Relaxed point defects in NiIr3 (I4/mmm)

Each is one defect in a periodic cell, named by the atoms that it adds and removes. Nearby atoms may have rearranged, and its site needn't be the most stable one. Unless it was free, the lattice is the bulk crystal's, which may come from another functional.

Sr in place of one Ni atom (Ir48Ni15Sr, net moment 15.8 μB), relaxed in r2SCAN:
64
Lattice="7.5373 7.5373 0 0 -7.5373 7.5613 15.0746 -15.0746 15.1227" pbc="T T T"
Sr 0 0 0
Ir 1.977 1.977 0
Ni 3.769 3.769 0
Ir 5.561 5.561 0
Ir 0 -3.769 3.781
Ir 3.769 -3.769 3.781
Ir 3.769 0 3.781
Ni 5.652 1.885 3.776
Ir 7.537 -1.934 5.59
Ir 5.603 0 5.59
Ir 9.472 0 5.59
Ir 7.537 1.934 5.59
Ir 1.886 -3.759 5.66
Ir 5.651 -3.779 5.66
Ir 3.759 -1.886 5.66
Ir 11.316 1.886 5.66
Ni 3.758 -7.537 7.561
Ni 7.537 -7.537 7.561
Ir 5.657 -5.657 7.561
Ir 9.417 -5.657 7.561
Ni 7.537 -3.758 7.561
Ni 11.306 -3.769 7.561
Ir 9.514 -1.977 7.561
Ir 13.195 -1.88 7.561
Ir 5.657 -7.537 9.445
Ir 9.418 -7.537 9.445
Ir 7.537 -5.657 9.445
Ir 15.075 -1.881 9.445
Ir 3.779 -9.424 9.463
Ir 11.296 -5.651 9.463
Ir 9.424 -3.779 9.463
Ir 13.188 -3.759 9.463
Ir 7.537 -11.306 11.342
Ir 11.306 -11.306 11.342
Ni 5.652 -9.423 11.338
Ni 9.423 -9.423 11.338
Ni 13.189 -9.423 11.346
Ir 7.537 -7.537 11.339
Ir 11.306 -7.537 11.342
Ir 15.075 -7.537 11.345
Ni 9.423 -5.652 11.338
Ni 13.189 -5.652 11.346
Ni 16.96 -5.652 11.346
Ir 7.537 -13.194 13.239
Ir 9.424 -11.316 13.221
Ir 13.188 -11.296 13.221
Ir 11.316 -9.424 13.221
Ir 15.075 -9.418 13.239
Ir 13.194 -7.537 13.239
Ir 16.955 -7.537 13.239
Ir 18.833 -5.651 13.221
Ni 11.317 -15.075 15.123
Ir 13.098 -13.098 15.123
Ni 15.075 -11.317 15.123
Ir 16.955 -9.417 15.123
Ir 11.296 -16.961 17.024
Ir 18.853 -13.188 17.024
Ir 16.961 -11.296 17.024
Ir 20.726 -11.316 17.024
Ir 15.075 -17.009 17.094
Ir 13.14 -15.075 17.094
Ir 17.009 -15.075 17.094
Ir 15.075 -13.14 17.094
Ni 16.96 -16.96 18.908

Sr in place of one Ir atom (Ir47Ni16Sr, net moment 16.9 μB), relaxed in r2SCAN:
64
Lattice="7.5373 7.5373 0 0 -7.5373 7.5613 15.0746 -15.0746 15.1227" pbc="T T T"
Ir 1.959 -0.068 1.892
Ir 5.668 3.76 1.892
Ir 3.753 -3.762 3.786
Ni 1.891 -1.903 3.79
Ni 5.654 -1.862 3.79
Ir 3.792 -0.002 3.786
Ir 7.541 0.02 3.795
Ni 5.667 1.887 3.788
Ni 9.416 1.887 3.788
Ir 7.541 3.753 3.795
Ir 11.327 1.887 5.649
Ir 5.659 -3.767 5.659
Ir 3.772 -1.882 5.672
Ir 7.541 -1.865 5.695
Ir 9.425 0.004 5.686
Ir 2.018 -5.651 7.518
Ni 7.542 -0.073 7.513
Ir 5.674 -5.651 7.55
Ni 3.793 -3.763 7.555
Ni 7.541 -3.776 7.557
Ni 11.289 -3.763 7.555
Ir 5.653 -1.902 7.559
Ir 9.43 -1.902 7.559
Ir 13.19 -1.863 7.559
Ni 11.33 -0.001 7.555
Ir 3.773 -9.419 9.453
Ir 5.668 -7.524 9.453
Ir 9.415 -7.524 9.453
Ir 7.541 -5.651 9.453
Ir 11.318 -5.651 9.456
Ir 9.415 -3.777 9.453
Ir 13.124 -3.696 9.453
Ir 15.078 -1.89 9.451
Ir 11.291 -7.539 11.347
Ir 7.541 -11.174 11.389
Ni 9.429 -9.399 11.351
Ni 13.191 -9.44 11.351
Ni 13.119 -5.65 11.393
Ni 17.038 -5.652 11.393
Ir 9.424 -11.305 13.22
Ir 13.195 -11.306 13.247
Ir 11.31 -9.42 13.234
Ir 13.196 -7.534 13.22
Ir 16.961 -7.535 13.22
Ir 15.078 -5.651 13.174
Ir 18.83 -5.651 13.211
Ir 15.079 -9.436 13.257
Ni 7.541 -15.063 15.118
Ir 9.408 -13.188 15.111
Ir 13.065 -13.188 15.079
Ni 15.078 -11.229 15.075
Ir 16.967 -9.4 15.12
Ni 18.827 -7.538 15.116
Ir 11.31 -16.957 17.015
Ir 15.078 -16.949 17.012
Ir 13.124 -15.143 17.014
Sr 15.079 -13.188 17.014
Ir 18.839 -13.188 17.017
Ir 17.034 -11.233 17.014
Ir 11.329 -18.837 18.908
Ir 15.079 -15.202 18.95
Ir 16.962 -18.843 20.809
Ir 20.732 -15.071 20.809
Ir 15.078 -20.726 20.855
